Relaxed structures: Im-3 IrP3(100) on Fm-3m LaN(100)

1 cell of IrP3(100) on 5 of LaN(100), with [010] along [01-3]; the film is strained by +4.3% and +4.3% in the plane and −2.2% along its normal. The learned potential PET-MAD placed the film on the substrate, for up to three pairs of terminations. DFT then relaxed up to 6 Å on each side of the interface, with the rest of the substrate held and the rest of the film rigid, and the same atoms of each slab alone.

The interface (24 Ir, 45 La, 45 N and 72 P atoms), relaxed in r2SCAN+rVV10:
186
Lattice="3.7406 7.4812 0 -7.4812 3.7406 0 0 0 60.48" pbc="T T F"
La -7.479 3.743 7.339
La -3.738 3.743 7.339
La 0.002 3.743 7.339
La -3.738 7.483 7.339
La 0.002 7.484 7.339
N -1.877 1.858 7.432
N -5.617 5.598 7.432
N -1.877 5.598 7.432
N 1.864 5.598 7.432
N -1.877 9.339 7.432
N -0.004 0.003 9.784
N -3.744 3.743 9.784
N -0.004 3.743 9.784
N -3.744 7.484 9.784
N -0.004 7.484 9.784
La -1.868 1.871 9.865
La -5.608 5.611 9.865
La -1.868 5.611 9.865
La 1.873 5.611 9.865
La -1.868 9.352 9.865
La 0 0 12.46
N -1.87 1.87 12.46
La -3.741 3.741 12.46
La 0 3.741 12.46
N -5.611 5.611 12.46
N -1.87 5.611 12.46
N 1.87 5.611 12.46
La -3.741 7.481 12.46
La 0 7.481 12.46
N -1.87 9.351 12.46
N 0 0 15.105
La -1.87 1.87 15.105
N -3.741 3.741 15.105
N 0 3.741 15.105
La -5.611 5.611 15.105
La -1.87 5.611 15.105
La 1.87 5.611 15.105
N -3.741 7.481 15.105
N 0 7.481 15.105
La -1.87 9.351 15.105
La 0 0 17.75
N -1.87 1.87 17.75
La -3.741 3.741 17.75
La 0 3.741 17.75
N -5.611 5.611 17.75
N -1.87 5.611 17.75
N 1.87 5.611 17.75
La -3.741 7.481 17.75
La 0 7.481 17.75
N -1.87 9.351 17.75
N 0 0 20.395
La -1.87 1.87 20.395
N -3.741 3.741 20.395
N 0 3.741 20.395
La -5.611 5.611 20.395
La -1.87 5.611 20.395
La 1.87 5.611 20.395
N -3.741 7.481 20.395
N 0 7.481 20.395
La -1.87 9.351 20.395
La 0 0 23.04
N -1.87 1.87 23.04
La -3.741 3.741 23.04
La 0 3.741 23.04
N -5.611 5.611 23.04
N -1.87 5.611 23.04
N 1.87 5.611 23.04
La -3.741 7.481 23.04
La 0 7.481 23.04
N -1.87 9.351 23.04
La -1.922 1.902 25.631
N 0.065 3.721 25.666
N -7.421 3.783 25.719
N -3.777 3.757 25.723
La -5.645 5.593 25.733
La -1.903 5.645 25.702
La 1.816 5.577 25.663
N -0.067 7.497 25.725
La -1.866 9.381 25.732
N -3.74 7.503 25.924
N -1.722 2.02 27.977
N 1.881 5.657 28.014
N -1.862 5.618 28.074
La 3.413 7.582 28.255
N -1.72 9.383 28.279
La -3.529 3.698 28.432
La -0.075 3.77 28.386
N -5.541 5.665 28.395
La -0.031 7.323 28.428
La -3.792 7.564 28.371
P -2.321 9.781 29.786
P -5.607 5.3 30.027
P 0.351 5.398 30.974
P -1.665 6.328 30.959
P -2.024 3.116 31.104
P 0.79 8.666 31.261
Ir -1.56 8.655 31.649
Ir 0.354 3.042 31.689
Ir -3.515 5.002 31.669
Ir 2.07 6.811 31.788
P 0.155 0.749 32.42
P -3.904 8.781 32.431
P -5.197 3.441 32.47
P -4.905 6.733 32.495
P -0.185 4.22 33.606
P -2.247 5.24 33.606
P 0.872 6.364 33.642
P -1.175 7.364 33.622
P 0.121 0.755 34.701
P -5.199 3.407 34.724
P -4.921 6.673 34.828
P -3.885 8.742 34.808
Ir 0.266 3.011 35.579
Ir -3.48 4.878 35.576
Ir 2.141 6.757 35.573
Ir -1.613 8.62 35.579
P -2.026 3.109 36.355
P 0.42 5.275 36.417
P -1.764 6.357 36.41
P 0.676 8.518 36.354
P 0.721 1.79 37.542
P -4.723 4.505 37.538
P 3.376 7.129 37.54
P -2.068 9.845 37.54
P -1.758 6.369 38.646
P -2.027 3.11 38.715
P 0.413 5.264 38.654
P 0.68 8.517 38.713
Ir 0.258 3.01 39.502
Ir -3.47 4.887 39.496
Ir 2.131 6.748 39.499
Ir -1.605 8.622 39.502
P 0.107 0.746 40.333
P -5.191 3.404 40.34
P -4.935 6.648 40.277
P -3.896 8.72 40.278
P -0.198 4.234 41.463
P -2.235 5.259 41.463
P 0.888 6.375 41.461
P -1.149 7.401 41.465
P 0.112 0.758 42.569
P -5.197 3.394 42.577
P -4.931 6.646 42.636
P -3.898 8.721 42.638
Ir 0.266 3.011 43.424
Ir -3.48 4.878 43.422
Ir 2.141 6.757 43.419
Ir -1.613 8.62 43.425
P -2.026 3.109 44.201
P 0.676 8.518 44.2
P 0.42 5.275 44.263
P -1.764 6.357 44.256
P 0.721 1.79 45.387
P -4.723 4.505 45.384
P 3.376 7.129 45.386
P -2.068 9.845 45.386
P 0.413 5.264 46.5
P -1.758 6.369 46.492
P -2.027 3.11 46.56
P 0.68 8.517 46.559
Ir 0.258 3.01 47.348
Ir -3.47 4.887 47.342
Ir 2.131 6.748 47.345
Ir -1.605 8.622 47.347
P -4.933 6.656 48.141
P -3.899 8.723 48.143
P 0.113 0.746 48.2
P -5.199 3.407 48.232
P -0.158 4.237 49.277
P -2.213 5.262 49.25
P 0.901 6.35 49.279
P -1.152 7.385 49.255
P 0.13 0.74 50.459
P -5.245 3.428 50.526
P -4.913 6.662 50.51
P -3.892 8.702 50.511
Ir -3.386 4.884 51.102
Ir -1.552 8.55 51.105
Ir 0.222 3.016 51.228
Ir 2.103 6.781 51.231
P -2.088 3.015 51.509
P 0.721 8.636 51.516
P 0.296 5.333 51.893
P -1.64 6.301 51.853
P 0.513 1.666 53.239
P 3.342 7.357 53.245

The strained slab of Im-3 IrP3(100) alone (24 Ir and 72 P atoms), relaxed in r2SCAN+rVV10:
96
Lattice="3.7406 7.4812 0 -7.4812 3.7406 0 0 0 38.4" pbc="T T F"
P -4.882 4.435 7.428
P -2.043 10.108 7.431
P 0.246 5.416 8.687
P -1.765 6.421 8.778
P -2.148 3.103 9.114
P 0.66 8.72 9.115
Ir -3.542 4.97 9.412
Ir -1.67 8.714 9.412
Ir 0.152 3.187 9.53
Ir 1.973 6.83 9.53
P 0.09 0.819 10.146
P -5.297 3.511 10.176
P -5.013 6.766 10.161
P -3.989 8.813 10.161
P -0.243 4.344 11.387
P -2.302 5.364 11.368
P 0.81 6.451 11.386
P -1.244 7.483 11.369
P 0.061 0.835 12.423
P -5.27 3.496 12.45
P -4.994 6.742 12.53
P -3.958 8.813 12.529
Ir 0.198 3.103 13.319
Ir -3.548 4.97 13.316
Ir 2.073 6.849 13.313
Ir -1.68 8.712 13.319
P -2.093 3.201 14.095
P -1.831 6.449 14.15
P 0.608 8.61 14.095
P 0.353 5.366 14.157
P 0.654 1.882 15.282
P -4.79 4.597 15.278
P 3.308 7.221 15.28
P -2.136 9.936 15.28
P 0.346 5.356 16.394
P -1.826 6.461 16.387
P -2.095 3.202 16.455
P 0.612 8.608 16.453
Ir 0.19 3.101 17.242
Ir -3.538 4.979 17.236
Ir 2.063 6.84 17.239
Ir -1.672 8.714 17.242
P -5.003 6.74 18.017
P -3.963 8.812 18.018
P 0.039 0.838 18.073
P -5.258 3.496 18.08
P -0.265 4.325 19.203
P -2.303 5.351 19.203
P 0.821 6.467 19.201
P -1.217 7.493 19.205
P 0.044 0.85 20.309
P -5.265 3.486 20.317
P -4.999 6.738 20.376
P -3.965 8.813 20.378
Ir 0.198 3.103 21.165
Ir -3.548 4.97 21.162
Ir 2.073 6.849 21.159
Ir -1.68 8.712 21.165
P -2.093 3.201 21.941
P 0.608 8.61 21.94
P 0.353 5.366 22.003
P -1.831 6.449 21.996
P 0.654 1.882 23.128
P -4.79 4.597 23.124
P 3.308 7.221 23.126
P -2.136 9.936 23.126
P 0.346 5.356 24.24
P -1.826 6.461 24.232
P -2.095 3.202 24.301
P 0.612 8.608 24.299
Ir 0.19 3.101 25.088
Ir -3.538 4.979 25.082
Ir 2.063 6.84 25.085
Ir -1.672 8.714 25.088
P 0.046 0.838 25.94
P -5 6.748 25.881
P -3.967 8.815 25.884
P -5.267 3.498 25.972
P -0.226 4.329 27.017
P -2.28 5.354 26.99
P 0.834 6.442 27.019
P -1.219 7.476 26.995
P 0.063 0.832 28.199
P -5.313 3.52 28.266
P -4.98 6.754 28.25
P -3.96 8.794 28.252
Ir -3.453 4.976 28.842
Ir -1.619 8.641 28.845
Ir 0.154 3.108 28.968
Ir 2.035 6.873 28.971
P -2.155 3.107 29.249
P 0.653 8.728 29.257
P 0.228 5.425 29.633
P -1.707 6.393 29.594
P 0.446 1.758 30.979
P 3.274 7.449 30.985
